Relaxed structures from a DFT study of these cases:
- a single Ru adatom on bare rutile TiO2(110)
- a 2-atom Ru cluster on bare rutile TiO2(110)
- a 3-atom Ru cluster on bare rutile TiO2(110)
- a 4-atom Ru cluster on bare rutile TiO2(110)
- a 5-atom Ru cluster on bare rutile TiO2(110)
- a 6-atom Ru cluster on bare rutile TiO2(110)

They can include metastable forms and reference structures, such as a clean host or a free molecule. Learned potentials proposed many of the starting structures, and made any amorphous part.

A slab (H12O78Ru6Ti36, net moment 1.9 μB), relaxed in rev-vdW-DF2 with the first 54 atoms held:
132
Lattice="10.9719 0 0 3.3121 10.4601 0 0 0 28.6" pbc="T T F"
H 0.693 0.504 2
H 3.074 2.247 2
H 5.455 3.991 2
H 7.836 5.734 2
H 10.216 7.477 2
H 12.597 9.221 2
H 6.2 1.511 2.433
O 2.484 1.582 2.391
O 4.865 3.325 2.391
H 8.581 3.255 2.433
H 10.962 4.998 2.433
O 7.245 5.068 2.391
H 2.371 6.741 2.433
O 9.626 6.812 2.391
H 4.751 8.485 2.433
O 12.007 8.555 2.391
H 7.132 10.228 2.433
O 3.415 10.298 2.391
O 6.676 0.872 3.001
O 9.057 2.615 3.001
O 11.438 4.358 3.001
O 2.846 6.102 3.001
O 5.227 7.845 3.001
O 7.608 9.588 3.001
Ti 0 0 4.27
Ti 5.486 0 4.27
O 9.032 0.152 4.27
O 4.321 1.591 4.27
Ti 2.381 1.743 4.27
Ti 7.867 1.743 4.27
O 11.413 1.895 4.27
O 6.701 3.335 4.27
Ti 4.761 3.487 4.27
Ti 10.247 3.487 4.27
O 2.821 3.639 4.27
O 9.082 5.078 4.27
Ti 1.656 5.23 4.27
Ti 7.142 5.23 4.27
O 5.202 5.382 4.27
O 11.463 6.822 4.27
Ti 4.037 6.973 4.27
Ti 9.523 6.973 4.27
O 7.583 7.125 4.27
O 2.871 8.565 4.27
Ti 6.417 8.717 4.27
Ti 11.903 8.717 4.27
O 9.964 8.869 4.27
O 5.252 10.308 4.27
O 6.676 0.872 5.538
O 9.057 2.615 5.538
O 11.438 4.358 5.538
O 2.846 6.102 5.538
O 5.227 7.845 5.538
O 7.608 9.588 5.538
O 2.425 1.73 6.339
O 4.756 3.443 6.308
O 7.17 5.197 6.3
O 9.552 6.947 6.308
O 11.939 8.697 6.304
O 3.361 10.452 6.296
Ti 8.325 6.059 7.45
Ti 10.753 7.85 7.45
O 8.645 0.698 7.535
Ti 5.882 4.29 7.472
O 4.802 5.927 7.528
O 7.199 7.661 7.514
O 9.585 9.405 7.526
Ti 13.195 9.629 7.458
Ti 1.28 0.912 7.595
Ti 6.709 0.856 7.642
O 4.76 0.996 7.621
O 11.007 2.453 7.551
O 7.138 2.752 7.583
O 2.425 4.2 7.587
Ti 11.459 4.34 7.624
O 9.503 4.504 7.582
O 11.886 6.248 7.572
Ti 5.257 7.816 7.644
O 3.316 8 7.585
Ti 7.632 9.565 7.617
O 5.692 9.717 7.62
Ti 3.555 2.575 7.673
Ti 9.073 2.601 7.661
Ti 2.86 6.099 7.66
O 10.95 0.005 8.842
O 4.828 3.499 8.843
O 2.341 1.758 8.887
O 7.159 5.262 8.851
O 9.534 6.966 8.883
O 11.902 8.693 8.853
O 6.781 0.795 9.573
O 9.086 2.575 9.595
O 11.43 4.348 9.565
O 2.876 6.13 9.567
O 5.318 7.713 9.572
O 7.711 9.441 9.553
O 4.314 1.46 10.554
Ti 7.148 5.25 10.636
Ti 11.912 8.637 10.632
Ti 9.553 6.943 10.664
O 5.263 10.221 10.744
Ti 14.205 10.377 10.719
Ti 4.967 3.223 10.796
O 2.911 3.638 10.825
O 11.447 1.876 10.947
O 6.888 3.388 10.938
Ti 1.69 5.202 10.944
Ti 6.502 8.649 10.947
Ti 8.856 10.405 10.868
O 8.984 0.025 11.033
Ti 7.973 1.734 10.995
Ti 10.293 3.555 10.977
O 9.097 5.091 11.039
O 11.458 6.806 11.011
Ti 4.118 6.909 10.967
O 2.831 8.501 10.951
Ti 2.471 1.681 11.124
O 5.318 5.331 11.057
O 7.666 7.074 11.099
O 10.01 8.803 11.063
O 11.511 4.348 12.132
O 7.622 9.649 12.131
O 6.506 1.111 12.157
O 9.21 2.419 12.226
O 2.967 5.952 12.167
O 5.161 7.943 12.16
Ru 3.731 4.002 12.681
Ru 4.706 9.984 12.676
Ru 11.075 1.604 12.914
Ru 5.142 2.095 13.297
Ru 3.374 0.692 13.396
Ru 2.01 2.647 13.604

A slab (H12O78Ru6Ti36, net moment 0.7 μB), relaxed in PBEsol with the first 54 atoms held:
132
Lattice="10.9719 0 0 3.3121 10.4601 0 0 0 28.6" pbc="T T F"
H 0.693 0.504 2
H 3.074 2.247 2
H 5.455 3.991 2
H 7.836 5.734 2
H 10.216 7.477 2
H 12.597 9.221 2
H 6.2 1.511 2.433
O 2.484 1.582 2.391
O 4.865 3.325 2.391
H 8.581 3.255 2.433
H 10.962 4.998 2.433
O 7.245 5.068 2.391
H 2.371 6.741 2.433
O 9.626 6.812 2.391
H 4.751 8.485 2.433
O 12.007 8.555 2.391
H 7.132 10.228 2.433
O 3.415 10.298 2.391
O 6.676 0.872 3.001
O 9.057 2.615 3.001
O 11.438 4.358 3.001
O 2.846 6.102 3.001
O 5.227 7.845 3.001
O 7.608 9.588 3.001
Ti 0 0 4.27
Ti 5.486 0 4.27
O 9.032 0.152 4.27
O 4.321 1.591 4.27
Ti 2.381 1.743 4.27
Ti 7.867 1.743 4.27
O 11.413 1.895 4.27
O 6.701 3.335 4.27
Ti 4.761 3.487 4.27
Ti 10.247 3.487 4.27
O 2.821 3.639 4.27
O 9.082 5.078 4.27
Ti 1.656 5.23 4.27
Ti 7.142 5.23 4.27
O 5.202 5.382 4.27
O 11.463 6.822 4.27
Ti 4.037 6.973 4.27
Ti 9.523 6.973 4.27
O 7.583 7.125 4.27
O 2.871 8.565 4.27
Ti 6.417 8.717 4.27
Ti 11.903 8.717 4.27
O 9.964 8.869 4.27
O 5.252 10.308 4.27
O 6.676 0.872 5.538
O 9.057 2.615 5.538
O 11.438 4.358 5.538
O 2.846 6.102 5.538
O 5.227 7.845 5.538
O 7.608 9.588 5.538
O 2.4 1.726 6.31
O 4.781 3.467 6.292
O 7.198 5.24 6.3
O 9.515 6.936 6.301
O 11.932 8.705 6.293
O 3.339 10.448 6.311
Ti 3.62 2.633 7.44
Ti 13.08 9.56 7.441
O 8.641 0.697 7.541
Ti 1.211 0.862 7.47
O 11.025 2.435 7.525
O 2.431 4.183 7.541
Ti 6.044 4.406 7.451
O 4.803 5.941 7.539
Ti 10.658 7.785 7.452
O 9.562 9.427 7.539
O 5.673 9.745 7.54
O 4.745 1.025 7.558
Ti 9.07 2.595 7.567
O 7.136 2.755 7.555
Ti 11.462 4.347 7.567
O 9.518 4.495 7.591
O 11.896 6.24 7.556
O 7.181 7.685 7.578
Ti 5.235 7.833 7.567
O 3.295 7.997 7.558
Ti 7.627 9.585 7.567
Ti 6.687 0.866 7.654
Ti 2.858 6.096 7.654
Ti 8.353 6.092 7.671
O 4.749 3.461 8.819
O 7.103 5.181 8.801
O 9.596 7.008 8.802
O 11.946 8.731 8.82
O 2.388 1.728 8.865
O 3.338 10.458 8.865
O 9.121 2.535 9.54
O 11.506 4.281 9.54
O 5.202 7.887 9.54
O 7.588 9.633 9.54
O 6.698 0.853 9.566
O 2.869 6.084 9.565
Ti 2.388 1.722 10.648
Ti 4.769 3.465 10.598
O 9.096 5.072 10.57
O 7.611 7.1 10.577
Ti 11.935 8.712 10.599
Ti 3.343 10.455 10.648
Ti 10.259 3.483 10.716
Ti 6.445 8.692 10.716
Ti 7.154 5.208 10.823
Ti 9.552 6.964 10.822
O 6.618 3.283 10.897
O 5.158 5.279 10.91
O 11.549 6.894 10.898
O 10.087 8.889 10.912
Ti 5.523 0.023 10.991
O 9.112 0.14 11.024
O 4.28 1.573 11.016
Ti 7.868 1.69 10.991
O 11.446 1.863 11.027
O 2.821 3.568 11.023
Ti 1.718 5.221 10.99
Ti 4.016 6.954 10.991
O 2.913 8.606 11.016
O 5.26 10.311 11.018
O 6.695 0.859 12.106
O 8.929 2.81 12.103
O 11.303 4.548 12.102
O 2.865 6.088 12.106
O 5.401 7.631 12.103
O 7.771 9.368 12.102
Ru 8.188 4.427 13.118
Ru 9.986 5.743 13.117
Ru 6.719 6.434 13.117
Ru 8.516 7.75 13.116
Ru 7.441 5.423 15.101
Ru 9.264 6.758 15.099

A slab (H12O78Ru6Ti36, net moment 0.7 μB), relaxed in rev-vdW-DF2 with the first 54 atoms held:
132
Lattice="10.9719 0 0 3.3121 10.4601 0 0 0 28.6" pbc="T T F"
H 0.693 0.504 2
H 3.074 2.247 2
H 5.455 3.991 2
H 7.836 5.734 2
H 10.216 7.477 2
H 12.597 9.221 2
H 6.2 1.511 2.433
O 2.484 1.582 2.391
O 4.865 3.325 2.391
H 8.581 3.255 2.433
H 10.962 4.998 2.433
O 7.245 5.068 2.391
H 2.371 6.741 2.433
O 9.626 6.812 2.391
H 4.751 8.485 2.433
O 12.007 8.555 2.391
H 7.132 10.228 2.433
O 3.415 10.298 2.391
O 6.676 0.872 3.001
O 9.057 2.615 3.001
O 11.438 4.358 3.001
O 2.846 6.102 3.001
O 5.227 7.845 3.001
O 7.608 9.588 3.001
Ti 0 0 4.27
Ti 5.486 0 4.27
O 9.032 0.152 4.27
O 4.321 1.591 4.27
Ti 2.381 1.743 4.27
Ti 7.867 1.743 4.27
O 11.413 1.895 4.27
O 6.701 3.335 4.27
Ti 4.761 3.487 4.27
Ti 10.247 3.487 4.27
O 2.821 3.639 4.27
O 9.082 5.078 4.27
Ti 1.656 5.23 4.27
Ti 7.142 5.23 4.27
O 5.202 5.382 4.27
O 11.463 6.822 4.27
Ti 4.037 6.973 4.27
Ti 9.523 6.973 4.27
O 7.583 7.125 4.27
O 2.871 8.565 4.27
Ti 6.417 8.717 4.27
Ti 11.903 8.717 4.27
O 9.964 8.869 4.27
O 5.252 10.308 4.27
O 6.676 0.872 5.538
O 9.057 2.615 5.538
O 11.438 4.358 5.538
O 2.846 6.102 5.538
O 5.227 7.845 5.538
O 7.608 9.588 5.538
O 2.396 1.728 6.321
O 4.78 3.472 6.302
O 7.192 5.241 6.314
O 9.515 6.941 6.315
O 11.927 8.707 6.303
O 3.337 10.453 6.321
Ti 1.21 0.863 7.495
O 11.024 2.438 7.549
Ti 3.625 2.631 7.455
Ti 6.046 4.41 7.484
Ti 10.654 7.783 7.485
Ti 13.08 9.555 7.457
O 8.64 0.699 7.567
O 4.741 1.028 7.582
Ti 9.067 2.597 7.584
O 7.133 2.758 7.583
O 2.43 4.184 7.568
Ti 11.462 4.349 7.587
O 9.515 4.498 7.615
O 4.801 5.941 7.569
O 11.894 6.243 7.584
O 7.179 7.688 7.604
Ti 5.233 7.835 7.585
O 3.293 8.001 7.58
O 9.562 9.428 7.571
Ti 7.627 9.587 7.59
O 5.67 9.748 7.563
Ti 6.691 0.865 7.702
Ti 2.859 6.092 7.701
Ti 8.353 6.092 7.699
O 7.103 5.188 8.842
O 9.589 7.007 8.841
O 0.024 0 8.901
O 2.386 1.729 8.901
O 4.749 3.458 8.852
O 11.948 8.731 8.852
O 6.695 0.863 9.606
O 9.115 2.539 9.577
O 11.504 4.286 9.579
O 2.864 6.088 9.606
O 5.197 7.89 9.579
O 7.585 9.639 9.578
Ti 4.765 3.47 10.638
O 9.093 5.075 10.643
O 7.607 7.105 10.649
Ti 11.929 8.716 10.638
Ti 2.387 1.726 10.692
Ti 3.338 10.457 10.692
Ti 10.257 3.479 10.754
Ti 6.437 8.7 10.76
O 6.619 3.289 10.945
Ti 7.155 5.213 10.895
O 11.544 6.894 10.946
Ti 9.548 6.963 10.896
O 5.154 5.288 10.958
O 10.08 8.894 10.965
Ti 5.515 0.019 11.054
O 9.106 0.142 11.074
O 4.28 1.577 11.067
Ti 7.866 1.699 11.054
O 11.441 1.869 11.078
O 2.821 3.574 11.074
Ti 1.708 5.223 11.054
Ti 4.019 6.958 11.052
O 2.908 8.608 11.066
O 5.257 10.314 11.077
O 6.693 0.858 12.178
O 8.934 2.809 12.165
O 11.301 4.543 12.168
O 2.865 6.088 12.176
O 5.396 7.643 12.167
O 7.759 9.375 12.166
Ru 8.182 4.418 13.23
Ru 9.996 5.74 13.229
Ru 6.708 6.435 13.221
Ru 8.523 7.759 13.219
Ru 7.428 5.423 15.227
Ru 9.268 6.764 15.225
